Relaxed structures: Pmc21 ScAlN2(010) [wurtzite (10-10)] on P21 HfZrO4(001) [ferroelectric hafnia (100)]

3 cells of ScAlN2(010) on 2 of HfZrO4(001), with [001] along [100]; the film is strained by +2.1% and +1.6% in the plane and −1.8% along its normal. The learned potential PET-MAD placed the film on the substrate, for up to three pairs of terminations. DFT then relaxed up to 6 Å on each side of the interface, with the rest of the substrate held and the rest of the film rigid, and the same atoms of each slab alone.

The strained slab of Pmc21 ScAlN2(010) [wurtzite (10-10)] alone (24 Al, 48 N and 24 Sc atoms), relaxed in r2SCAN+rVV10:
96
Lattice="5.0394 0 0 0 10.1206 0 0 0 34.56" pbc="T T F"
Sc 1.332 1.867 6.784
N 4.345 1.867 6.83
Sc 1.332 5.241 6.784
N 4.345 5.241 6.83
Sc 1.332 8.614 6.784
N 4.345 8.614 6.83
Al 3.86 0.18 7.617
Al 3.86 3.554 7.617
Al 3.86 6.928 7.617
N 1.932 0.18 7.743
N 1.932 3.554 7.743
N 1.932 6.928 7.743
N 4.447 0.18 9.423
N 4.447 3.554 9.423
N 4.447 6.927 9.423
Al 1.283 0.18 9.53
Al 1.283 3.554 9.53
Al 1.283 6.927 9.53
N 1.729 1.867 10.402
Sc 3.893 1.867 10.443
N 1.729 5.241 10.402
Sc 3.893 5.241 10.443
N 1.729 8.614 10.402
Sc 3.893 8.614 10.443
Sc 1.373 1.865 12.504
N 4.244 1.867 12.542
Sc 1.373 5.238 12.504
N 4.244 5.24 12.542
Sc 1.373 8.612 12.504
N 4.244 8.614 12.542
Al 3.815 0.175 13.437
Al 3.815 3.549 13.437
Al 3.815 6.922 13.437
N 1.933 0.177 13.552
N 1.933 3.55 13.552
N 1.933 6.924 13.552
N 4.453 0.178 15.197
N 4.453 3.552 15.197
N 4.453 6.925 15.197
Al 1.296 0.175 15.313
Al 1.296 3.548 15.313
Al 1.296 6.922 15.313
N 1.723 1.868 16.209
Sc 3.894 1.865 16.246
N 1.723 5.242 16.209
Sc 3.894 5.238 16.246
N 1.723 8.615 16.209
Sc 3.894 8.612 16.246
Sc 1.373 1.865 18.315
Sc 1.373 5.238 18.315
Sc 1.373 8.612 18.315
N 4.244 1.867 18.352
N 4.244 5.24 18.352
N 4.244 8.614 18.352
Al 3.815 0.175 19.247
Al 3.815 3.549 19.247
Al 3.815 6.922 19.247
N 1.933 0.177 19.363
N 1.933 3.55 19.363
N 1.933 6.924 19.363
N 4.453 0.178 21.007
N 4.453 3.552 21.007
N 4.453 6.925 21.007
Al 1.296 0.175 21.123
Al 1.296 3.548 21.123
Al 1.296 6.922 21.123
N 1.723 1.868 22.019
N 1.723 5.242 22.019
N 1.723 8.615 22.019
Sc 3.894 1.865 22.056
Sc 3.894 5.238 22.056
Sc 3.894 8.612 22.056
Sc 1.375 1.869 24.119
Sc 1.375 5.242 24.119
Sc 1.375 8.616 24.119
N 4.248 1.868 24.159
N 4.248 5.242 24.159
N 4.248 8.615 24.159
Al 3.813 0.182 25.022
Al 3.813 3.555 25.022
Al 3.813 6.929 25.022
N 1.94 0.182 25.136
N 1.94 3.555 25.136
N 1.94 6.929 25.136
N 4.465 0.181 26.802
N 4.465 3.554 26.802
N 4.465 6.928 26.802
Al 1.347 0.18 26.942
Al 1.347 3.554 26.942
Al 1.347 6.927 26.942
N 1.818 1.866 27.731
Sc 3.843 1.868 27.742
N 1.818 5.24 27.731
Sc 3.843 5.242 27.742
N 1.818 8.613 27.731
Sc 3.843 8.615 27.742

The interface (24 Al, 16 Hf, 48 N, 64 O, 24 Sc and 16 Zr atoms), relaxed in r2SCAN+rVV10:
192
Lattice="5.0394 0 0 0 10.1206 0 0 0 57.6" pbc="T T F"
O 0.007 1.216 7.156
O 0.007 6.276 7.156
O 2.485 3.902 7.346
O 2.485 8.962 7.346
Hf 1.207 2.496 8.085
Hf 1.207 7.556 8.085
Hf 3.809 0.032 8.267
Hf 3.809 5.092 8.267
O 2.71 1.572 8.952
O 2.71 6.633 8.952
O 0.101 3.769 9.193
O 0.101 8.83 9.193
O 0.096 1.246 9.739
O 0.096 6.306 9.739
O 2.776 4.206 10.08
O 2.776 9.267 10.08
Zr 3.832 2.51 10.696
Zr 3.832 7.57 10.696
Zr 1.189 0.005 10.987
Zr 1.189 5.065 10.987
O 2.172 1.769 11.577
O 2.172 6.83 11.577
O 4.861 3.786 12.01
O 4.861 8.846 12.01
O 4.843 1.26 12.315
O 4.843 6.321 12.315
O 2.172 4.335 12.793
O 2.172 9.395 12.793
Hf 1.163 2.516 13.315
Hf 1.163 7.576 13.315
Hf 3.87 5.046 13.65
Hf 3.87 10.106 13.65
O 2.861 1.805 14.172
O 2.861 6.865 14.172
O 0.201 3.782 14.698
O 0.201 8.843 14.698
O 0.192 1.254 14.868
O 0.192 6.314 14.868
O 2.894 4.362 15.411
O 2.894 9.422 15.411
Zr 3.859 2.51 15.941
Zr 3.859 7.57 15.941
Zr 1.175 5.04 16.271
Zr 1.175 10.1 16.271
O 2.14 1.832 16.802
O 2.14 6.892 16.802
O 4.842 3.784 17.345
O 4.842 8.844 17.345
O 4.833 1.252 17.514
O 4.833 6.313 17.514
O 2.173 4.335 18.04
O 2.173 9.395 18.04
Hf 1.164 2.516 18.562
Hf 1.164 7.576 18.562
Hf 3.871 5.046 18.897
Hf 3.871 10.106 18.897
O 2.862 1.805 19.419
O 2.862 6.865 19.419
O 0.202 3.782 19.945
O 0.202 8.843 19.945
O 0.193 1.254 20.114
O 0.193 6.314 20.114
O 2.895 4.362 20.657
O 2.895 9.422 20.657
Zr 3.86 2.51 21.188
Zr 3.86 7.57 21.188
Zr 1.176 5.04 21.518
Zr 1.176 10.1 21.518
O 2.141 1.832 22.049
O 2.141 6.892 22.049
O 4.893 3.8 22.503
O 4.89 8.858 22.524
O 4.799 1.272 22.884
O 4.81 6.339 22.897
O 2.359 4.152 23.201
O 2.315 9.258 23.237
Hf 1.14 2.597 23.79
Hf 1.163 7.669 23.789
Hf 3.853 5.044 24.207
Hf 3.829 0.029 24.257
O 2.315 1.337 24.788
O 2.339 6.37 24.754
O 0.411 4.07 24.955
O 0.28 8.995 25.078
O 4.775 1.458 25.774
O 4.784 6.441 25.842
O 2.968 9.193 26.019
O 3.089 4.085 26.06
Zr 1.317 0.27 26.366
Zr 1.412 5.278 26.374
Zr 4.001 7.832 27.106
Zr 3.828 2.798 27.412
O 2.173 6.772 27.499
O 0.689 3.852 27.581
O 2.142 1.541 27.699
O 0.611 9.087 27.776
N 3.779 3.821 29.339
N 4.109 7.388 29.286
Sc 1.266 7.467 29.285
Sc 1.17 0.588 29.435
N 4.143 0.693 29.572
Sc 1.097 3.918 29.555
Al 3.555 5.683 30.203
Al 3.679 9.105 30.316
N 1.674 5.711 30.375
Al 3.524 2.223 30.456
N 1.796 9.032 30.483
N 1.651 2.252 30.57
N 4.215 5.665 31.978
N 4.259 9.013 32.105
N 4.195 2.313 32.2
Al 1.062 5.696 32.162
Al 1.097 9.021 32.219
Al 1.037 2.28 32.299
N 1.508 0.583 33.137
N 1.488 4.018 33.104
Sc 3.654 4.024 33.145
N 1.517 7.333 33.104
Sc 3.68 7.331 33.114
Sc 3.668 0.578 33.164
Sc 1.148 0.6 35.205
N 4.019 0.602 35.243
Sc 1.148 3.974 35.205
N 4.019 3.976 35.243
Sc 1.148 7.347 35.205
N 4.019 7.349 35.243
Al 3.59 2.284 36.137
Al 3.59 5.658 36.137
Al 3.59 9.031 36.137
N 1.709 2.286 36.253
N 1.709 5.659 36.253
N 1.709 9.033 36.253
N 4.228 2.287 37.898
N 4.228 5.66 37.898
N 4.228 9.034 37.898
Al 1.072 2.284 38.014
Al 1.072 5.657 38.014
Al 1.072 9.031 38.014
N 1.498 0.604 38.909
Sc 3.669 0.6 38.947
N 1.498 3.977 38.909
Sc 3.669 3.974 38.947
Sc 3.669 7.347 38.947
N 1.498 7.351 38.909
Sc 1.148 0.6 41.015
Sc 1.148 3.974 41.015
Sc 1.148 7.347 41.015
N 4.019 0.602 41.053
N 4.019 3.976 41.053
N 4.019 7.349 41.053
Al 3.59 2.284 41.948
Al 3.59 5.658 41.948
Al 3.59 9.031 41.948
N 1.709 2.286 42.063
N 1.709 5.659 42.063
N 1.709 9.033 42.063
N 4.228 2.287 43.708
N 4.228 5.66 43.708
N 4.228 9.034 43.708
Al 1.072 2.284 43.824
Al 1.072 5.657 43.824
Al 1.072 9.031 43.824
N 1.498 0.604 44.719
N 1.498 3.977 44.719
N 1.498 7.351 44.719
Sc 3.669 0.6 44.757
Sc 3.669 3.974 44.757
Sc 3.669 7.347 44.757
Sc 1.15 0.604 46.819
Sc 1.15 3.978 46.819
Sc 1.15 7.351 46.819
N 4.023 0.603 46.859
N 4.023 3.977 46.859
N 4.023 7.35 46.859
Al 3.588 2.29 47.722
Al 3.588 5.664 47.722
Al 3.588 9.037 47.722
N 1.715 2.291 47.837
N 1.715 5.664 47.837
N 1.715 9.038 47.837
N 4.24 2.29 49.503
N 4.24 5.663 49.503
N 4.24 9.037 49.503
Al 1.122 2.289 49.643
Al 1.122 5.663 49.643
Al 1.122 9.036 49.643
N 1.593 0.602 50.431
Sc 3.618 0.604 50.442
N 1.593 3.975 50.431
Sc 3.618 3.977 50.442
N 1.593 7.349 50.431
Sc 3.618 7.351 50.442
